Relaxed crystal structures

NiRuTaO6 (Pmn21), relaxed in r2SCAN+U:
{"group": "Pmn2_1", "cell": {"a": 9.058, "b": 9.292, "c": 4.671}, "sites": [["Ni", "2a", 0, 0.879, 0], ["Ni", "2a", 0, 0.3691, 0.0017], ["Ru", "4b", 0.3311, 0.8803, 0.0002], ["Ta", "4b", 0.3301, 0.3719, -0.001], ["O", "2a", 0, 0.0282, 0.3189], ["O", "2a", 0, 0.7267, 0.6876], ["O", "2a", 0, 0.532, 0.306], ["O", "2a", 0, 0.2126, 0.6806], ["O", "4b", 0.3248, 0.0212, 0.305], ["O", "4b", 0.3264, 0.7312, 0.7023], ["O", "4b", 0.3278, 0.5256, 0.2956], ["O", "4b", 0.325, 0.2224, 0.6944]]}

Mg2Ni2AlRuO8 (Cmm2), relaxed in r2SCAN+U:
{"group": "Cmm2", "cell": {"a": 5.956, "b": 8.396, "c": 5.852}, "sites": [["Ni", "4c", 0.25, 0.25, 0.992], ["Mg", "4c", 0.25, 0.25, 0.5083], ["Ru", "2a", 0, 0, 0.2481], ["Al", "2a", 0, 0, 0.7497], ["O", "4d", 0.215, 0, 0.9951], ["O", "4d", 0.2141, 0, 0.5012], ["O", "4e", 0, 0.2333, 0.25], ["O", "4e", 0, 0.2228, 0.7494]]}

Ni2Fe3AlO8 (Imma), relaxed in r2SCAN+U:
{"group": "Imma", "cell": {"a": 5.827, "b": 11.849, "c": 8.288}, "sites": [["Al", "4a", 0, 0, 0], ["Fe", "4e", 0, 0.25, 0.9817], ["Ni", "8g", 0.25, 0.1275, 0.25], ["Fe", "8h", 0, 0.1141, 0.6265], ["O", "4e", 0, 0.25, 0.2252], ["O", "4e", 0, 0.25, 0.7468], ["O", "8h", 0, 0.0074, 0.2291], ["O", "16j", 0.2272, 0.1183, -0.0009]]}

Ni2Fe3AlO8 (Imma), relaxed in r2SCAN:
{"group": "Imma", "cell": {"a": 5.814, "b": 11.777, "c": 8.232}, "sites": [["Al", "4a", 0, 0, 0], ["Fe", "4e", 0, 0.25, 0.9804], ["Ni", "8g", 0.25, 0.1277, 0.25], ["Fe", "8h", 0, 0.1142, 0.6252], ["O", "4e", 0, 0.25, 0.2271], ["O", "4e", 0, 0.25, 0.748], ["O", "8h", 0, 0.0079, 0.2306], ["O", "16j", 0.2272, 0.1188, 1]]}
